Relaxed surfaces of YO2 (C2/m)

Miller indices refer to the conventional cell with roughly a = 6.4 Å, b = 3.7 Å, c = 6.2 Å, beta = 95.0°. A slab's termination, or an adsorbate's site, needn't be the most stable one. Unless it was free, the lattice is the bulk crystal's, which may come from another functional.

A (201) slab (20 O and 10 Y atoms), relaxed in r2SCAN+rVV10:
30
Lattice="3.7765 0 0 1.8883 7.3672 0 0 0 28.1953" pbc="T T F"
O 1.888 6.984 7.813
O 1.888 4.379 8.343
Y 3.777 5.932 8.375
O 1.888 2.962 8.806
Y 3.777 1.429 9.023
O 1.888 0.441 9.668
O 3.777 5.123 10.433
Y 1.888 4.059 10.984
O 3.777 2.55 11.08
O 3.777 1.187 11.659
Y 3.777 7.014 11.739
O 1.888 5.966 12.319
O 1.888 3.297 13.131
O 1.888 0.738 13.827
Y 3.777 2.271 13.782
Y 1.888 5.192 14.413
O 3.777 6.725 14.368
O 3.777 4.166 15.065
O 3.777 1.496 15.877
Y 1.888 0.449 16.457
O 1.888 6.275 16.536
O 1.888 4.913 17.115
Y 3.777 3.404 17.212
O 1.888 2.34 17.762
O 3.777 7.022 18.528
Y 1.888 6.034 19.172
O 3.777 4.501 19.389
Y 1.888 1.531 19.821
O 3.777 3.084 19.852
O 3.777 0.479 20.382

A (001) slab (12 O and 6 Y atoms), relaxed in r2SCAN+rVV10:
18
Lattice="3.7765 0 0 1.8883 3.2994 0 0 0 31.9108" pbc="T T F"
O 1.888 1.463 7.648
Y 3.777 2.573 8.175
O 3.777 0.152 9.45
O 3.777 1.427 10.204
Y 1.888 2.255 11.483
O 1.888 0.086 12.001
O 1.888 2.273 13.782
Y 1.888 0.098 14.301
O 3.777 0.946 15.563
O 3.777 2.2 16.348
Y 1.888 3.048 17.61
O 1.888 0.872 18.129
O 1.888 3.059 19.91
Y 1.888 0.89 20.428
O 3.777 1.718 21.707
O 3.777 2.993 22.461
Y 3.777 0.572 23.736
O 1.888 1.682 24.263

A (401) slab (28 O and 14 Y atoms), relaxed in r2SCAN+rVV10:
42
Lattice="3.7765 0 0 1.8883 13.1933 0 0 0 26.19" pbc="T T F"
O 3.777 0.651 7.778
O 1.888 4.011 8.279
Y 3.777 12.957 8.537
Y 3.777 2.748 8.576
O 1.888 11.371 8.808
O 3.777 6.622 9.285
O 1.888 1.734 9.502
O 1.888 10.126 9.542
Y 1.888 5.64 9.895
Y 3.777 8.607 10.123
O 3.777 4.146 10.457
O 3.777 12.498 10.737
O 1.888 7.838 10.932
O 3.777 2.937 11.26
Y 1.888 11.619 11.531
Y 1.888 1.442 11.641
O 3.777 10.149 11.904
O 1.888 5.322 12.222
O 3.777 0.542 12.436
O 3.777 8.922 12.724
Y 3.777 4.465 13.069
Y 1.888 7.405 13.121
O 1.888 2.948 13.466
O 1.888 11.329 13.754
O 3.777 6.548 13.968
O 1.888 1.721 14.286
Y 3.777 10.428 14.549
Y 3.777 0.251 14.659
O 1.888 8.933 14.93
O 3.777 4.032 15.258
O 3.777 12.565 15.453
O 1.888 7.724 15.733
Y 1.888 3.263 16.067
Y 3.777 6.23 16.295
O 3.777 1.744 16.648
O 3.777 10.136 16.688
O 1.888 5.248 16.905
O 3.777 0.499 17.382
Y 1.888 9.122 17.614
Y 3.777 12.106 17.653
O 3.777 7.859 17.911
O 1.888 11.219 18.412

A (023) slab (32 O and 16 Y atoms), relaxed in r2SCAN+rVV10:
48
Lattice="6.5988 0 0 2.513 8.3469 0 0 0 26.9208" pbc="T T F"
Y 2.142 1.108 7.884
O 4.213 1.754 8.008
O 5.504 7.637 8.421
O 3.134 5.469 9.069
Y 7.503 8.291 9.129
O 0.59 0.322 9.278
O 1.977 2.669 9.302
O 1.964 6.029 9.523
Y 4.003 3.268 9.627
O 6.354 4.206 10.342
Y 4.404 7.051 10.315
O 5.059 1.599 10.653
Y 0.647 2 10.9
O 5.179 4.815 10.947
O 6.555 7.38 10.905
Y 7.638 5.687 11.788
O 1.799 0.356 11.927
O 3.181 2.95 11.858
O 3.217 6.098 12.133
O 1.888 3.493 12.3
Y 3.975 0.718 12.402
O 6.427 1.643 13.177
Y 4.34 4.465 13.24
O 7.638 7.396 13.417
O 6.5 4.829 13.503
O 5.198 2.236 13.744
Y 3.199 7.76 13.681
Y 1.051 3.161 14.519
O 3.138 0.385 14.621
O 4.323 6.128 14.788
O 3.227 3.523 14.994
O 1.845 0.929 15.063
Y 6.5 6.538 15.133
Y 4.379 1.879 16.021
O 7.583 4.846 16.016
O 2.36 7.411 15.974
O 6.565 2.28 16.268
Y 3.135 5.174 16.606
O 7.784 8.02 16.578
Y 1.023 0.611 17.294
O 5.575 6.197 17.397
O 3.049 1.21 17.618
O 4.436 3.557 17.642
Y 6.635 3.935 17.792
O 4.406 6.757 17.851
O 2.035 4.589 18.499
O 0.813 2.125 18.913
Y 2.884 2.771 19.037

A (100) slab (40 O and 20 Y atoms), relaxed in r2SCAN+rVV10 with the first 30 atoms held:
60
Lattice="7.2431 0 0 3.3049 6.4451 0 0 0 31.663" pbc="T T F"
Y 7.104 2.128 12.371
Y 5.135 5.35 12.371
O 3.777 0.095 12.652
O 1.808 3.318 12.652
O 4.958 3.029 13.052
O 10.232 6.252 13.052
O 4.157 2.54 14.195
O 9.431 5.763 14.195
O 7.307 2.252 14.595
O 5.338 5.474 14.595
Y 3.98 0.219 14.876
Y 2.011 3.442 14.876
Y 0.487 0.298 15.644
Y 5.761 3.52 15.644
O 2.434 1.488 15.925
O 7.708 4.71 15.925
O 5.584 1.199 16.324
O 3.615 4.422 16.324
O 4.784 0.71 17.468
O 2.815 3.933 17.468
O 0.69 0.422 17.867
O 5.964 3.644 17.867
Y 2.638 1.612 18.149
Y 7.912 4.834 18.149
Y 6.387 1.69 18.916
Y 4.418 4.912 18.916
O 8.335 2.88 19.197
O 6.366 6.102 19.197
O 4.241 2.592 19.597
O 9.515 5.814 19.597
O 4.74 2.896 7.763
O 8.144 2.667 8.147
O 6.089 6.03 8.147
Y 4.57 0.819 8.518
Y 2.814 3.693 8.517
Y 6.456 3.945 8.877
Y 1.248 0.763 9.203
O 8.624 5.27 9.236
O 3.066 1.874 9.629
O 6.367 1.608 9.786
O 4.336 4.931 9.786
O 5.483 1.138 10.88
O 3.514 4.36 10.88
O 6.707 4.098 11.228
O 1.383 0.845 11.425
Y 8.622 5.268 11.52
Y 3.348 2.046 11.754
O 3.436 2.131 20.716
O 8.74 5.308 20.717
O 6.594 1.816 21.06
O 4.537 4.986 21.099
Y 8.483 2.971 21.45
Y 6.575 6.23 21.557
Y 5.049 3.038 22.2
Y 10.282 6.33 22.201
O 1.613 1.008 22.369
O 6.905 4.197 22.369
O 4.955 0.815 22.771
O 2.866 3.965 22.931
O 3.811 4.542 23.714

A (100) slab (20 O and 10 Y atoms), relaxed in r2SCAN+rVV10:
30
Lattice="3.7765 0 0 0 6.1806 0 0 0 30.5196" pbc="T T F"
O 0 5.596 7.809
O 1.888 2.217 8.122
Y 1.888 4.409 8.396
Y 0 1.413 8.96
O 0 3.711 9.493
O 1.888 0.097 9.864
O 1.888 5.287 10.92
O 0 1.652 11.317
Y 0 3.91 11.653
Y 1.888 1.008 12.339
O 1.888 3.271 12.678
O 0 5.821 13.06
O 0 4.871 14.188
O 1.888 1.229 14.59
Y 1.888 3.504 14.898
Y 0 0.577 15.622
O 0 2.853 15.93
O 1.888 5.391 16.331
O 1.888 4.441 17.46
O 0 0.811 17.841
Y 0 3.074 18.181
Y 1.888 0.171 18.867
O 1.888 2.429 19.203
O 0 4.975 19.6
O 0 3.985 20.656
O 1.888 0.37 21.027
Y 1.888 2.669 21.559
Y 0 5.853 22.124
O 0 1.865 22.398
O 1.888 4.666 22.71

A (313) slab (32 O and 16 Y atoms), relaxed in r2SCAN+rVV10:
48
Lattice="6.5556 0 0 2.8386 8.8491 0 0 0 26.5288" pbc="T T F"
Y 5.959 0.139 7.863
O 4.319 8.358 8.026
O 6.795 1.989 8.311
Y 2.244 1.379 9.063
O 4.431 0.952 9.228
O 3.63 3.446 9.175
O 8.639 7.462 9.339
O 3.217 4.751 9.428
Y 4.124 6.925 9.691
Y 5.677 2.69 10.165
O 6.796 4.812 10.484
O 6.185 6.083 10.652
O 5.151 8.63 10.68
O 1.292 2.377 10.782
Y 7.369 8.227 10.924
Y 2.326 4.129 11.582
O 5.599 1.128 11.857
O 4.527 3.73 11.946
O 3.532 6.208 11.892
O 2.899 7.531 12.035
Y 1.248 0.78 12.354
Y 5.571 5.45 12.959
O 6.772 7.565 13.133
O 7.748 5.083 13.228
O 2.352 2.517 13.301
O 3.327 0.035 13.395
Y 4.528 2.149 13.57
Y 2.295 6.82 14.175
O 0.645 0.069 14.494
O 6.568 1.391 14.636
O 5.572 3.87 14.583
O 4.5 6.472 14.672
Y 1.218 3.471 14.947
Y 5.568 8.222 15.604
O 2.252 5.222 15.747
O 7.786 7.819 15.849
O 3.915 1.517 15.877
O 3.303 2.787 16.044
Y 4.422 4.91 16.364
Y 5.975 0.675 16.837
O 6.882 2.848 17.1
O 1.46 0.138 17.19
O 5.668 6.647 17.301
O 6.469 4.154 17.354
Y 7.855 6.221 17.466
O 3.304 5.61 18.218
O 8.619 8.09 18.503
Y 4.14 7.46 18.666
